Relaxed structures from a DFT study of these cases:
- an O vacancy near the interface of amorphous Al2O3 on amorphous In3GaZn2O8
- an O vacancy with added 2 F near the interface of amorphous Al2O3 on amorphous In3GaZn2O8

They can include metastable forms and reference structures, such as a clean host or a free molecule. Learned potentials proposed many of the starting structures, and made any amorphous part.

A periodic cell (Al52F2Ga10In30O157Zn20, charge +1, net moment 1 μB), relaxed in r2SCAN:
271
Lattice="11 0 0 0 11 0 0 0 26.1985" pbc="T T T"
O 0.334 10.069 0.215
O 7.546 9.468 0.259
In 8.261 3.484 0.417
In 2.564 3.753 0.64
O 5.569 7.158 0.653
Zn 6.916 0.224 0.806
Zn 3.601 0.339 0.763
O 9.227 5.155 1.034
Ga 5.749 5.264 1.054
In 3.484 7.447 1.095
In 9.402 9.111 1.088
O 5.994 3.183 1.172
O 1.333 7.736 1.16
O 3.872 5.213 1.428
In 0.078 6.051 1.387
Zn 0.061 2.422 1.615
O 9.2 2.21 1.749
O 3.284 9.677 1.729
O 3.32 2.034 1.909
Zn 1.351 9.704 1.951
O 1.068 3.956 2.264
O 9.43 7.483 2.411
O 5.867 0.085 2.453
O 0.877 0.792 2.573
O 8.867 10.5 2.611
Zn 8.471 5.692 2.74
In 5.348 2.108 2.808
O 6.53 5.611 2.785
O 3.956 7.271 3.163
Zn 4.154 5.183 3.421
Ga 10.356 0.089 3.505
Ga 2.367 1.535 3.451
In 4.311 9.461 3.541
Zn 8.911 2.669 3.583
O 0.575 6.507 3.585
O 0.253 9.426 3.62
O 7.177 1.943 3.953
O 9.462 4.46 4.027
Ga 10.192 7.72 4.111
O 4.723 3.511 4.239
In 7.291 10.677 4.161
O 3.594 0.385 4.262
In 0.67 4.452 4.284
Zn 2.316 7.13 4.253
O 6.142 8.927 4.293
In 6.439 6.873 4.568
O 10.055 1.419 4.702
O 2.671 5.296 4.808
O 1.79 2.574 4.865
O 8.546 7.077 5.014
O 2.939 8.739 5.198
Zn 1.17 9.483 5.367
O 8.81 10.076 5.633
In 6.353 2.828 5.657
O 6.886 4.919 5.723
O 10.86 8.061 5.873
Zn 4.374 0.482 6.016
O 6.425 0.52 6.038
In 3.175 3.86 6.135
In 8.996 4.944 6.066
O 5.145 6.84 6.231
O 0.152 4.821 6.292
Zn 1.119 1.629 6.442
In 9.16 0.893 6.572
O 4.512 2.341 6.622
O 8.21 2.88 6.792
O 0.989 10.712 6.822
In 8.89 8.335 6.887
Zn 0.414 6.547 7.046
In 3.902 8.21 7.058
Zn 5.864 5.431 7.312
O 10.577 2.161 7.426
O 4.335 10.261 7.537
O 9.364 6.354 7.645
O 2.063 2.805 7.706
O 1.823 7.75 7.795
O 7.134 8.708 7.987
In 6.485 10.748 8.041
O 4.151 4.67 8.056
Ga 0.905 9.435 8.147
O 8.42 0.506 8.543
In 3.967 2.517 8.685
O 10.202 8.966 8.657
O 5.933 1.686 8.919
In 7.781 2.768 8.883
O 6.812 4.815 8.922
In 0.357 3.055 9.156
O 4.342 7.996 9.187
Zn 8.631 5.618 9.273
O 9.452 3.886 9.713
O 1.827 9.639 9.742
In 3.923 10.115 9.689
Zn 2.304 7.474 9.752
In 6.528 8.136 9.899
O 3.21 1.049 9.955
In 4.82 5.193 10.027
O 5.97 10.155 10.221
O 10.82 1.305 10.264
Ga 10.224 8.034 10.29
O 1.847 3.751 10.378
O 8.524 7.242 10.411
In 9.133 0.133 10.531
O 0.568 6.829 10.527
Zn 1.434 0.386 10.621
O 4.579 3.247 10.699
Zn 5.896 1.742 10.942
O 7.867 1.875 10.882
O 3.218 6.299 11.047
O 6.019 6.482 11.143
O 10.24 9.504 11.453
Ga 2.959 2.747 11.571
In 1.427 5.327 11.844
In 9.169 3.064 11.909
F 3.469 9.417 11.885
Zn 7.889 6.452 12.147
F 8.001 10.463 12.203
O 2.058 1.266 12.269
O 10.845 4.03 12.418
In 4.476 7.327 12.367
O 7.899 4.61 12.608
Zn 6.021 10.443 12.633
O 5.276 1.199 12.676
O 2.895 4.085 12.841
O 6.054 8.547 12.752
O 10 1.414 13.229
Ga 9.898 9.057 13.237
O 8.657 7.679 13.445
Ga 0.809 1.45 13.575
In 2.402 9.465 13.726
O 0.586 8.402 13.757
O 0.914 5.683 14.013
O 3.35 7.589 14.01
Ga 5.872 2.025 14.195
O 5.641 3.878 14.229
Al 10.953 4.247 14.153
Al 7.473 4.237 14.28
O 7.689 2.432 14.406
Zn 3.79 4.4 14.425
O 1.335 0.002 14.593
In 7.099 8.537 14.591
O 0.929 2.893 14.703
O 6.43 10.521 14.672
O 9.45 9.962 14.816
O 9.419 4.523 14.987
Al 0.713 7.103 14.954
In 9.101 1.072 15.172
O 7.246 5.724 15.344
O 10.168 7.261 15.849
O 3.053 9.413 15.753
O 5.239 1.583 15.932
O 4.021 5.796 15.889
Al 8.945 5.97 15.946
Al 3.615 7.657 15.887
O 5.593 7.707 15.947
O 1.891 6.912 16.226
Al 6.154 0.082 16.298
O 3.004 3.546 16.259
Al 9.757 8.982 16.294
Al 1.811 10.558 16.312
Al 5.74 5.881 16.396
Al 1.19 2.657 16.468
O 10.359 2.087 16.643
O 8.06 8.505 16.611
Al 2.346 5.215 16.694
O 7.831 0.42 16.805
O 2.034 1.184 16.901
O 0.276 9.738 16.949
Al 4.53 2.882 16.958
O 0.635 4.326 17.018
O 5.715 4.205 17.215
Al 9.748 3.579 17.405
O 5.482 9.869 17.391
O 8.866 5.166 17.517
Al 6.527 8.303 17.493
O 8.012 2.9 17.837
O 3.829 7.778 17.87
O 6.604 6.436 17.963
Al 7.242 4.477 18.116
O 2.572 10.292 18.224
Al 7.901 1.246 18.359
O 2.528 5.325 18.447
Al 4.071 9.436 18.35
O 4.188 2.065 18.461
Al 2.522 1.173 18.733
Al 0.81 9.646 18.692
O 1.408 2.606 18.846
Al 2.685 6.985 18.958
Al 1.093 4.397 19.101
O 6.448 0.634 19.175
O 10.171 3.515 19.189
O 1.308 8.028 19.176
O 6.803 8.581 19.25
O 10.13 9.121 19.29
O 9.311 0.915 19.384
O 0.017 5.778 19.451
O 0.767 0.235 19.582
Al 10.866 1.883 19.571
Al 7.189 6.848 19.695
O 7.474 4.779 19.87
Al 10.64 7.466 19.92
Al 5.055 1.588 19.974
Al 9.41 5.066 19.968
O 8.9 6.839 20.042
O 4.506 9.404 20.144
Al 6.356 10.036 20.297
Al 9.456 10.383 20.279
O 3.332 0.926 20.414
O 3.406 6.814 20.554
O 1.816 4.348 20.915
O 5.907 6.436 20.876
O 5.889 2.88 20.97
O 7.946 10.244 21.083
O 0.41 1.93 21.306
Al 6.112 4.682 21.323
Al 4.798 7.809 21.296
O 5.546 0.411 21.399
Al 0.926 0.215 21.487
Al 3.771 10.527 21.49
O 9.81 4.659 21.646
O 0.127 7.452 21.635
O 2.059 9.854 21.564
Al 2.922 5.533 21.657
O 10.385 10.425 21.758
O 6.134 8.828 21.979
Al 1.358 3.123 22.1
O 4.342 4.612 22.221
Al 6.478 1.725 22.299
Al 1.677 8.177 22.4
Al 0.09 5.776 22.538
O 3.601 8.283 22.594
O 8.144 2.295 22.692
Al 7.531 9.59 22.666
O 7.159 4.869 22.835
O 1.864 6.33 22.823
O 2.748 2.431 23.013
Al 8.789 4.087 22.98
O 0.623 4.067 23.344
O 3.96 10.928 23.309
Al 10.414 9.999 23.447
O 0.993 0.436 23.451
Al 4.123 3.425 23.522
O 8.944 8.899 23.49
O 7.019 0.094 23.592
O 5.568 2.409 23.697
O 9.809 5.894 23.796
Al 2.63 0.878 23.892
O 0.714 8.818 23.874
O 4.971 6.43 24.13
Al 4.113 7.904 24.218
Al 8.49 1.469 24.256
Al 6.522 5.754 24.252
Al 9.216 7.379 24.437
Al 5.391 10.798 24.357
O 9.802 0.317 24.582
O 9.31 3.363 24.609
O 5.356 9.094 24.833
O 7.524 7.103 24.865
Al 0.036 3.863 24.967
O 3.99 3.394 25.309
Al 0.503 0.614 25.36
O 2.789 8.049 25.354
O 2.323 0.633 25.57
Al 5.671 2.596 25.601
O 6.569 4.585 25.587
Al 0.996 8.412 25.629
O 7.44 1.774 25.671
O 5.171 0.764 25.839
O 10.24 7.758 25.824
Al 6.52 8.204 25.839
O 0.428 2.339 25.861
O 0.995 4.961 25.973

A periodic cell (Al52F2Ga10In30O157Zn20), relaxed in r2SCAN:
271
Lattice="11 0 0 0 11 0 0 0 26.1985" pbc="T T T"
O 7.535 9.485 0.241
O 0.331 10.078 0.204
In 8.23 3.524 0.406
In 2.546 3.762 0.629
O 5.54 7.17 0.615
Zn 6.931 0.245 0.823
Zn 3.596 0.356 0.776
O 9.22 5.193 0.999
Ga 5.724 5.279 1.04
O 5.969 3.201 1.149
In 3.465 7.465 1.09
In 9.383 9.115 1.091
O 1.313 7.738 1.155
O 3.846 5.231 1.403
In 0.082 6.041 1.424
Zn 0.035 2.462 1.619
O 9.173 2.253 1.726
O 3.264 9.684 1.724
O 3.282 2.062 1.897
Zn 1.331 9.722 1.952
O 1.029 4.014 2.265
O 5.834 0.131 2.427
O 9.413 7.504 2.421
O 0.849 0.822 2.543
O 8.833 10.536 2.573
O 6.517 5.639 2.746
Zn 8.45 5.729 2.71
In 5.318 2.141 2.8
O 3.927 7.272 3.151
Zn 4.113 5.207 3.407
Ga 10.321 0.126 3.476
Ga 2.325 1.569 3.453
Zn 8.856 2.734 3.557
O 0.536 6.537 3.62
O 0.219 9.462 3.608
In 4.28 9.473 3.553
O 7.141 1.984 3.941
O 9.425 4.517 4.01
Ga 10.147 7.755 4.141
O 3.538 0.396 4.239
O 4.688 3.548 4.205
O 6.15 8.937 4.176
In 7.258 10.716 4.162
In 0.63 4.46 4.318
Zn 2.286 7.148 4.256
O 10.009 1.483 4.625
In 6.414 6.901 4.554
O 2.639 5.324 4.814
O 1.752 2.602 4.864
O 8.511 7.142 5.035
O 2.94 8.73 5.192
Zn 1.166 9.497 5.341
O 8.776 10.145 5.639
In 6.313 2.872 5.653
O 6.83 4.987 5.673
O 10.808 8.138 5.899
Zn 4.295 0.526 6.006
O 6.328 0.513 5.981
In 8.932 5.004 6.063
In 3.159 3.916 6.154
O 0.075 4.85 6.305
O 5.216 6.992 6.283
In 9.159 1.021 6.515
Zn 1.185 1.608 6.503
O 4.489 2.386 6.597
O 8.151 2.952 6.749
O 1.209 10.669 6.816
In 8.832 8.427 6.933
Zn 0.353 6.584 7.038
In 3.852 8.243 7.101
Zn 5.886 5.515 7.316
O 4.292 10.31 7.533
O 10.642 1.91 7.557
O 9.328 6.446 7.644
O 2.104 2.911 7.692
O 1.744 7.759 7.815
In 6.408 10.796 8.011
O 4.203 4.754 8.07
O 7.175 8.813 8.206
Ga 0.894 9.468 8.151
O 8.348 0.555 8.43
In 3.968 2.607 8.686
O 5.93 1.754 8.844
O 10.173 9.134 8.792
In 7.807 2.784 8.86
O 6.875 4.842 8.912
In 0.379 3.049 9.075
O 4.191 8.072 9.225
Zn 8.665 5.664 9.284
O 9.479 3.907 9.676
Zn 2.374 7.401 9.743
In 3.799 10.175 9.664
O 1.74 9.741 9.768
O 3.146 1.162 9.987
In 4.977 5.198 10.039
In 9.258 0.051 10.246
In 6.74 8.413 10.232
O 5.759 10.339 10.273
O 1.835 3.698 10.39
Ga 10.347 8.082 10.387
O 10.758 1.446 10.459
O 8.675 7.238 10.485
O 0.677 6.853 10.584
Zn 1.353 0.422 10.692
O 4.649 3.253 10.701
O 7.916 1.766 10.847
Zn 5.938 1.651 10.864
O 3.307 6.197 11.072
O 6.122 6.561 11.147
F 7.931 9.903 11.399
Ga 3.005 2.655 11.515
O 10.423 9.558 11.555
In 9.304 2.939 11.8
In 1.492 5.247 11.844
F 3.448 9.4 11.904
Zn 8.028 6.33 12.132
O 2.094 1.194 12.331
In 4.498 7.325 12.329
O 10.834 4.078 12.445
O 7.983 4.506 12.595
Zn 5.86 10.467 12.631
O 5.295 1.246 12.671
O 6.051 8.611 12.703
O 2.893 3.953 12.849
O 10.017 1.407 13.303
Ga 9.985 9.008 13.265
O 8.682 7.666 13.425
Ga 0.835 1.408 13.611
In 2.405 9.435 13.729
O 0.63 8.323 13.813
O 3.41 7.581 14.006
O 1.009 5.602 14.111
Ga 5.884 2.058 14.191
O 5.675 3.905 14.227
Al 10.977 4.209 14.175
Al 7.533 4.201 14.27
Zn 3.803 4.385 14.387
O 7.689 2.41 14.49
In 7.129 8.522 14.553
O 6.468 10.507 14.631
O 1.31 10.939 14.622
O 0.929 2.847 14.743
O 9.453 9.928 14.81
O 9.456 4.485 15.045
Al 0.747 7.04 15.005
In 9.135 1.064 15.207
O 7.286 5.7 15.333
O 3.083 9.395 15.758
O 5.242 1.56 15.916
O 4.04 5.769 15.871
O 10.19 7.227 15.873
Al 3.65 7.639 15.873
O 5.622 7.682 15.914
Al 8.961 5.947 15.971
Al 6.174 0.066 16.262
O 3.014 3.522 16.272
O 1.932 6.91 16.27
Al 9.771 8.954 16.291
Al 1.826 10.523 16.32
Al 5.764 5.845 16.361
Al 1.212 2.636 16.505
O 8.075 8.476 16.599
O 10.383 2.054 16.702
Al 2.376 5.194 16.686
O 7.842 0.39 16.805
O 2.057 1.151 16.902
Al 4.539 2.854 16.954
O 0.649 4.316 17.037
O 0.283 9.711 16.957
O 5.726 4.179 17.204
Al 9.758 3.569 17.397
O 5.499 9.854 17.358
O 8.873 5.153 17.546
Al 6.536 8.28 17.47
O 8.019 2.881 17.833
O 6.608 6.414 17.944
O 3.873 7.759 17.867
Al 7.243 4.454 18.115
O 2.585 10.263 18.228
Al 4.094 9.422 18.333
Al 7.904 1.226 18.355
O 2.55 5.308 18.444
O 4.199 2.04 18.46
Al 2.53 1.149 18.732
Al 0.821 9.629 18.697
O 1.42 2.592 18.823
Al 2.702 6.975 18.936
Al 1.099 4.39 19.078
O 6.452 0.614 19.17
O 10.179 3.504 19.186
O 1.318 8.008 19.168
O 6.804 8.566 19.23
O 10.141 9.111 19.297
O 9.313 0.9 19.381
O 0.022 5.769 19.44
Al 10.871 1.87 19.546
O 0.778 0.228 19.568
Al 7.188 6.833 19.677
O 7.47 4.763 19.866
Al 9.412 5.056 19.947
Al 10.644 7.452 19.91
Al 5.06 1.569 19.975
O 8.9 6.828 20.021
O 4.513 9.394 20.132
Al 6.357 10.018 20.288
Al 9.456 10.372 20.278
O 3.331 0.912 20.414
O 3.407 6.809 20.545
O 1.812 4.341 20.902
O 5.905 6.425 20.859
O 5.891 2.863 20.967
O 7.945 10.232 21.076
O 0.412 1.927 21.286
Al 6.109 4.669 21.311
Al 4.799 7.797 21.29
O 5.545 0.393 21.393
Al 0.927 0.216 21.478
O 2.049 9.847 21.549
Al 3.768 10.507 21.488
O 9.805 4.663 21.633
Al 2.917 5.527 21.641
O 0.12 7.449 21.626
O 10.384 10.431 21.754
O 6.138 8.812 21.967
Al 1.347 3.123 22.09
O 4.337 4.602 22.2
Al 6.479 1.705 22.303
Al 1.668 8.178 22.391
Al 0.082 5.778 22.53
O 3.597 8.299 22.579
O 8.142 2.3 22.686
Al 7.522 9.594 22.664
O 7.152 4.873 22.823
O 1.862 6.329 22.807
O 2.737 2.434 23.003
Al 8.781 4.095 22.966
O 0.611 4.07 23.334
O 3.95 10.932 23.302
O 0.991 0.436 23.443
Al 10.413 10.015 23.447
Al 4.116 3.424 23.508
O 8.941 8.915 23.484
O 7 0.1 23.574
O 5.559 2.408 23.686
O 9.8 5.905 23.785
Al 2.624 0.884 23.888
O 0.706 8.818 23.864
O 4.96 6.442 24.079
Al 6.51 5.77 24.232
Al 4.101 7.914 24.208
Al 8.507 1.511 24.263
Al 9.207 7.392 24.43
Al 5.38 10.809 24.354
O 9.801 0.338 24.578
O 9.302 3.371 24.596
O 7.509 7.122 24.843
O 5.344 9.103 24.815
Al 0.027 3.879 24.963
O 3.978 3.404 25.291
O 2.774 8.054 25.341
Al 0.502 0.626 25.37
O 2.32 0.648 25.567
Al 5.653 2.595 25.592
O 6.556 4.61 25.569
Al 0.979 8.417 25.626
O 7.429 1.792 25.659
O 5.156 0.775 25.829
O 10.22 7.782 25.813
Al 6.508 8.222 25.828
O 0.421 2.356 25.858
O 0.987 4.977 25.963

A periodic cell (Al52F2Ga10In30O157Zn20), relaxed in HSE06:
271
Lattice="11 0 0 0 11 0 0 0 26.1985" pbc="T T T"
O 7.548 9.467 0.242
O 0.331 10.065 0.197
In 8.251 3.507 0.406
In 2.591 3.752 0.647
O 5.546 7.186 0.607
Zn 6.92 0.222 0.79
Zn 3.604 0.342 0.755
O 9.257 5.148 1.021
Ga 5.754 5.304 1.035
O 6.011 3.188 1.137
In 3.473 7.461 1.075
O 1.321 7.715 1.122
In 9.389 9.088 1.078
O 3.885 5.217 1.407
In 0.106 6.016 1.39
Zn 0.064 2.411 1.601
O 9.195 2.237 1.721
O 3.279 9.673 1.725
O 3.315 2.03 1.908
Zn 1.343 9.71 1.935
O 1.07 3.959 2.254
O 5.869 0.112 2.429
O 9.47 7.474 2.386
O 0.875 0.795 2.575
O 8.873 10.476 2.606
O 6.548 5.66 2.743
Zn 8.492 5.695 2.726
In 5.373 2.115 2.768
O 3.934 7.263 3.123
Zn 4.152 5.163 3.413
Ga 10.351 0.083 3.503
Ga 2.369 1.531 3.467
In 4.294 9.439 3.542
Zn 8.898 2.66 3.565
O 0.582 6.48 3.574
O 0.262 9.427 3.612
O 7.168 1.934 3.953
O 9.457 4.455 4.018
Ga 10.213 7.711 4.095
O 4.748 3.491 4.179
Zn 2.327 7.088 4.248
O 6.154 8.93 4.207
In 7.288 10.689 4.175
O 3.551 0.337 4.269
In 0.667 4.423 4.286
In 6.47 6.894 4.56
O 10.014 1.415 4.67
O 2.683 5.259 4.814
O 1.776 2.564 4.873
O 8.559 7.119 4.982
O 2.959 8.684 5.187
Zn 1.201 9.469 5.35
In 6.322 2.85 5.627
O 6.889 4.948 5.671
O 8.791 10.134 5.678
O 10.864 8.066 5.857
Zn 4.356 0.492 6.017
O 6.382 0.504 6.024
In 8.98 4.915 6.056
In 3.111 3.868 6.203
O 5.2 6.897 6.224
O 0.127 4.823 6.263
Zn 1.156 1.585 6.515
In 9.15 0.975 6.585
O 4.507 2.369 6.601
O 8.107 2.893 6.802
O 1.184 10.638 6.837
In 8.902 8.357 6.862
Zn 0.379 6.543 7.035
In 3.893 8.188 7.051
Zn 5.876 5.434 7.282
O 10.602 2.005 7.505
O 4.364 10.233 7.536
O 9.327 6.352 7.61
O 2.104 2.836 7.746
O 1.822 7.707 7.804
O 4.17 4.699 8.044
O 7.165 8.738 7.981
In 6.485 10.762 8.024
Ga 0.922 9.402 8.144
O 8.378 0.516 8.582
O 10.218 8.934 8.647
In 3.973 2.508 8.679
In 7.766 2.779 8.893
O 6.795 4.845 8.939
O 5.919 1.683 8.962
In 0.318 2.98 9.129
O 4.349 7.956 9.154
Zn 8.637 5.607 9.259
In 3.899 10.098 9.645
O 9.437 3.879 9.73
Zn 2.255 7.462 9.765
In 6.506 8.072 9.813
O 1.822 9.611 9.754
O 3.195 1.017 9.917
In 4.781 5.237 9.993
O 5.922 10.058 10.241
Ga 10.183 8.041 10.296
O 10.796 1.318 10.402
O 1.711 3.766 10.418
O 8.495 7.22 10.422
In 9.113 0.168 10.538
Zn 1.438 0.393 10.63
O 0.524 6.845 10.58
O 4.501 3.295 10.68
O 7.853 1.934 10.919
Zn 5.877 1.887 10.993
O 3.186 6.307 11.049
O 5.98 6.505 11.16
O 10.182 9.493 11.469
Ga 2.881 2.816 11.562
In 1.356 5.343 11.875
F 3.414 9.4 11.904
In 9.178 3.077 11.954
Zn 7.848 6.457 12.185
F 7.97 10.501 12.188
O 2.065 1.311 12.277
Zn 5.966 10.392 12.334
In 4.438 7.324 12.372
O 10.774 4.096 12.544
O 5.294 1.141 12.648
O 7.894 4.617 12.726
O 2.851 4.141 12.834
O 5.95 8.578 12.86
O 10.031 1.472 13.323
Ga 9.881 9.038 13.255
O 8.579 7.727 13.473
Ga 0.847 1.458 13.612
O 0.557 8.386 13.805
In 2.387 9.417 13.753
O 3.328 7.563 14.023
O 0.916 5.684 14.08
O 5.535 3.667 14.233
Ga 5.916 1.758 14.256
Al 7.25 4.137 14.281
Al 10.998 4.228 14.274
O 7.681 2.404 14.46
Zn 3.734 4.274 14.454
In 7.066 8.697 14.598
O 1.371 10.985 14.591
O 6.431 10.688 14.736
O 1.009 2.88 14.764
O 9.438 9.979 14.82
Al 0.698 7.096 15.013
In 9.141 1.101 15.226
O 9.597 4.428 15.335
O 7.246 5.578 15.398
O 3.064 9.39 15.766
O 4.029 5.782 15.889
O 10.132 7.259 15.873
Al 3.622 7.638 15.886
O 5.614 7.691 15.936
O 5.268 1.57 16.048
Al 8.927 5.945 16.01
O 3.034 3.54 16.302
O 1.899 6.913 16.264
Al 9.743 8.993 16.288
Al 1.832 10.544 16.312
Al 6.206 0.109 16.423
Al 5.733 5.875 16.425
Al 1.238 2.645 16.549
O 8.038 8.542 16.596
O 10.418 2.071 16.7
Al 2.382 5.218 16.715
O 7.902 0.415 16.862
O 2.088 1.157 16.903
O 0.282 9.729 16.936
Al 4.551 2.883 17.006
O 0.702 4.344 17.045
Al 9.783 3.658 17.266
O 5.705 4.219 17.272
O 5.494 9.846 17.411
Al 6.527 8.287 17.494
O 8.876 5.237 17.633
O 8.041 2.937 17.779
O 3.846 7.762 17.874
O 6.605 6.449 17.965
Al 7.255 4.485 18.126
O 2.58 10.275 18.232
Al 4.072 9.417 18.347
Al 7.936 1.306 18.372
O 4.181 2.079 18.506
O 2.556 5.329 18.466
Al 2.535 1.158 18.74
Al 0.815 9.651 18.68
O 1.432 2.608 18.794
Al 2.682 6.991 18.958
O 6.459 0.669 19.144
O 10.207 3.546 19.12
Al 1.086 4.408 19.061
O 1.313 8.041 19.176
O 6.806 8.577 19.25
O 10.137 9.142 19.282
O 9.321 0.957 19.404
O 0.042 5.808 19.441
O 0.774 0.251 19.547
Al 10.877 1.912 19.514
Al 7.195 6.848 19.7
O 7.463 4.783 19.877
Al 9.424 5.082 19.888
Al 10.641 7.483 19.91
Al 5.06 1.592 19.989
O 8.907 6.85 20.025
O 4.511 9.406 20.134
Al 6.359 10.04 20.277
Al 9.466 10.411 20.263
O 3.324 0.918 20.428
O 3.412 6.827 20.553
O 1.818 4.356 20.899
O 5.912 6.44 20.879
O 5.896 2.879 20.984
O 7.951 10.259 21.053
O 0.434 1.947 21.258
Al 6.122 4.683 21.32
Al 4.807 7.815 21.289
O 5.556 0.412 21.373
Al 0.939 0.234 21.45
O 2.051 9.857 21.545
Al 3.769 10.512 21.482
O 9.814 4.675 21.588
Al 2.922 5.537 21.64
O 0.119 7.474 21.623
O 10.394 10.454 21.735
O 6.141 8.842 21.956
Al 1.353 3.138 22.079
O 4.339 4.617 22.216
Al 6.5 1.718 22.306
Al 1.671 8.189 22.38
Al 0.079 5.787 22.486
O 3.601 8.311 22.577
Al 7.53 9.62 22.638
O 8.156 2.33 22.686
O 7.161 4.885 22.831
O 1.853 6.34 22.791
O 2.736 2.457 23.014
Al 8.815 4.152 22.961
O 0.597 4.077 23.318
O 3.959 10.951 23.284
O 0.998 0.453 23.423
Al 10.418 10.023 23.419
O 7 0.115 23.546
Al 4.128 3.428 23.512
O 8.944 8.93 23.455
O 5.566 2.408 23.688
O 9.769 5.91 23.727
Al 2.628 0.893 23.869
O 0.712 8.836 23.853
O 4.976 6.465 24.093
Al 6.519 5.78 24.235
Al 4.109 7.931 24.202
Al 8.549 1.556 24.25
Al 5.391 10.825 24.326
Al 9.21 7.404 24.39
O 9.812 0.342 24.552
O 9.327 3.381 24.595
O 7.521 7.135 24.828
O 5.351 9.123 24.806
Al 0.062 3.837 24.955
Al 0.514 0.6 25.339
O 3.999 3.396 25.298
O 2.783 8.059 25.335
O 2.331 0.619 25.542
O 7.452 1.798 25.637
Al 5.677 2.59 25.584
O 6.58 4.636 25.587
Al 0.982 8.417 25.608
O 5.18 0.769 25.821
O 0.43 2.316 25.842
O 10.225 7.779 25.776
Al 6.511 8.225 25.805
O 1.016 4.926 25.964
